Relaxed surfaces of MgNiBi (F-43m)

Miller indices refer to the conventional cell with roughly a = 6.2 Å. A slab's termination, or an adsorbate's site, needn't be the most stable one. Unless it was free, the lattice is the bulk crystal's, which may come from another functional.

A (111) slab (2 Bi, 2 Mg and 2 Ni atoms), relaxed in RPBE with the first 3 atoms held:
6
Lattice="4.487 0 0 -2.2435 3.8858 0 0 0 19.9554" pbc="T T F"
Mg 0 2.591 6.072
Ni 2.243 1.295 6.896
Bi 0 0 7.812
Mg 2.243 1.295 9.704
Ni 0 0 10.573
Bi 0 2.591 11.478

A (111) slab (2 Bi, 2 Mg and 2 Ni atoms), relaxed in RPBE with the first 3 atoms held:
6
Lattice="4.487 0 0 -2.2435 3.8858 0 0 0 19.9554" pbc="T T F"
Bi 0 2.591 6.011
Ni 0 0 6.896
Mg 2.243 1.295 7.812
Bi 0 0 9.732
Ni 2.243 1.295 10.536
Mg 0 2.591 11.409

A (111) slab with H added as an adsorbate (6 Bi, 1 H, 6 Mg and 6 Ni atoms), relaxed in RPBE with the first 9 atoms held:
19
Lattice="0 7.7717 0 -6.7304 3.8858 0 0 0 19.9554" pbc="T T F"
Bi -4.487 2.591 6.011
Bi 0 2.591 6.011
Bi -2.243 6.476 6.011
Ni 0 0 6.896
Ni -2.243 3.886 6.896
Ni -4.487 7.772 6.896
Mg -2.243 1.295 7.812
Mg -4.487 5.181 7.812
Mg 0 5.181 7.812
Bi -2.238 3.865 9.69
Bi -4.503 7.787 9.69
Bi -0.006 7.768 9.745
Ni -0.018 5.177 10.521
Ni -2.256 9.053 10.521
Ni -4.506 5.17 10.679
Mg -4.484 2.599 11.409
Mg -2.326 6.429 11.436
Mg -6.722 6.474 11.409
H -4.063 5.426 12.159

A (111) slab with CH3 added as an adsorbate (6 Bi, 1 C, 3 H, 6 Mg and 6 Ni atoms), relaxed in RPBE with the first 9 atoms held:
22
Lattice="0 7.7717 0 -6.7304 3.8858 0 0 0 19.9554" pbc="T T F"
Bi -4.487 2.591 6.011
Bi 0 2.591 6.011
Bi -2.243 6.476 6.011
Ni 0 0 6.896
Ni -2.243 3.886 6.896
Ni -4.487 7.772 6.896
Mg -2.243 1.295 7.812
Mg -4.487 5.181 7.812
Mg 0 5.181 7.812
Bi -6.705 3.9 9.744
Bi -2.279 3.887 9.688
Bi -4.504 7.741 9.688
Ni -0.022 5.177 10.495
Ni -2.258 9.05 10.495
Ni -4.501 5.173 10.862
Mg -0.069 2.626 11.359
Mg -2.259 6.468 11.38
Mg -4.491 10.285 11.359
C -3.909 5.515 12.818
H -2.977 5.023 13.173
H -3.869 6.568 13.173
H -4.693 5.062 13.449
